Relaxed structures: In0.4375Al0.5Ga0.0625As/GaAs0.0625Sb0.9375 on InP(001)

Each layer is strained to the substrate's lattice, and an alloy is one quasirandom cell.

A superlattice of the two layers (Al14As26Ga25In9Sb22), relaxed in r2SCAN:
96
Lattice="8.3226 0 0 0 8.3226 0 0 0 36.1757" pbc="T T T"
Al 0.006 4.179 0.682
Al 4.153 4.178 0.679
Al 4.179 8.304 0.79
In 8.298 8.304 0.755
As 2.079 4.254 2.036
As 6.24 4.162 2.07
As 2.167 8.23 2.209
As 6.151 0.004 2.285
Al 6.225 6.183 3.547
In 2.094 2.135 3.607
Al 6.226 2.144 3.561
Al 2.094 6.186 3.565
As 4.166 6.12 4.928
As 8.313 6.144 4.905
As 8.201 2.179 5.028
As 4.284 2.19 5.055
Ga 8.279 4.2 6.445
Al 4.188 4.195 6.455
In 4.201 8.28 6.455
In 8.279 8.286 6.458
As 2.084 4.168 7.763
As 6.221 4.278 7.879
As 2.08 0.005 7.972
As 6.24 8.22 8.091
In 6.222 2.147 9.453
In 2.101 2.152 9.457
In 2.1 6.181 9.456
Al 6.227 6.187 9.45
As 8.21 6.109 10.886
As 8.32 2.203 11.007
As 4.279 6.212 10.971
As 4.167 2.101 11.091
Al 4.202 4.192 12.42
Al 8.279 4.196 12.423
Al 4.2 8.284 12.37
In 8.284 8.282 12.367
As 2.081 4.286 13.709
As 2.181 8.204 13.762
As 6.238 4.165 13.878
As 6.14 8.319 13.898
In 2.099 2.097 15.175
Al 2.099 6.232 15.217
Al 6.223 2.071 15.26
Al 6.224 6.252 15.263
As 4.142 6.246 16.634
As 0.019 6.265 16.593
As 4.23 2.075 16.707
As 8.255 2.057 16.665
Ga 4.171 4.178 18.012
Ga 8.314 4.176 17.968
Ga 0.067 8.306 18.058
Ga 4.094 8.307 18.073
Sb 2.07 4.159 19.547
As 2.077 8.321 19.527
Sb 6.254 4.18 19.58
Sb 6.246 8.302 19.586
Ga 2.077 1.981 21.027
Ga 2.077 6.339 21.027
Ga 6.246 2.08 21.127
Ga 6.246 6.241 21.167
Sb 0.024 2.06 22.67
Sb 4.139 2.061 22.664
Sb 0.034 6.261 22.682
Sb 4.129 6.259 22.677
Ga 0.021 4.157 24.243
Ga 4.143 4.158 24.243
Ga 0.003 0.002 24.274
Ga 4.16 0.002 24.272
Sb 2.079 0.001 25.847
Sb 6.245 -0.001 25.844
Sb 2.081 4.159 25.845
Sb 6.244 4.161 25.838
Ga 2.079 2.081 27.418
Ga 6.247 2.067 27.439
Ga 2.079 6.241 27.42
Ga 6.246 6.255 27.441
Sb 0.019 2.063 29.019
Sb 4.146 2.054 29.002
Sb 0.017 6.26 29.025
Sb 4.147 6.268 29.009
Ga 4.16 4.157 30.53
Ga 4.072 0.004 30.645
Ga 0.004 4.158 30.572
Ga 0.098 0.004 30.654
As 2.09 0.003 32.139
Sb 6.242 0.012 32.138
Sb 6.22 4.15 32.12
Sb 2.105 4.159 32.123
Ga 2.109 1.992 33.628
Ga 2.109 6.332 33.616
Ga 6.218 2.083 33.723
Ga 6.217 6.239 33.677
Sb 0.027 2.135 35.213
Sb 0.01 6.186 35.173
Sb 4.138 2.042 35.308
Sb 4.158 6.28 35.27
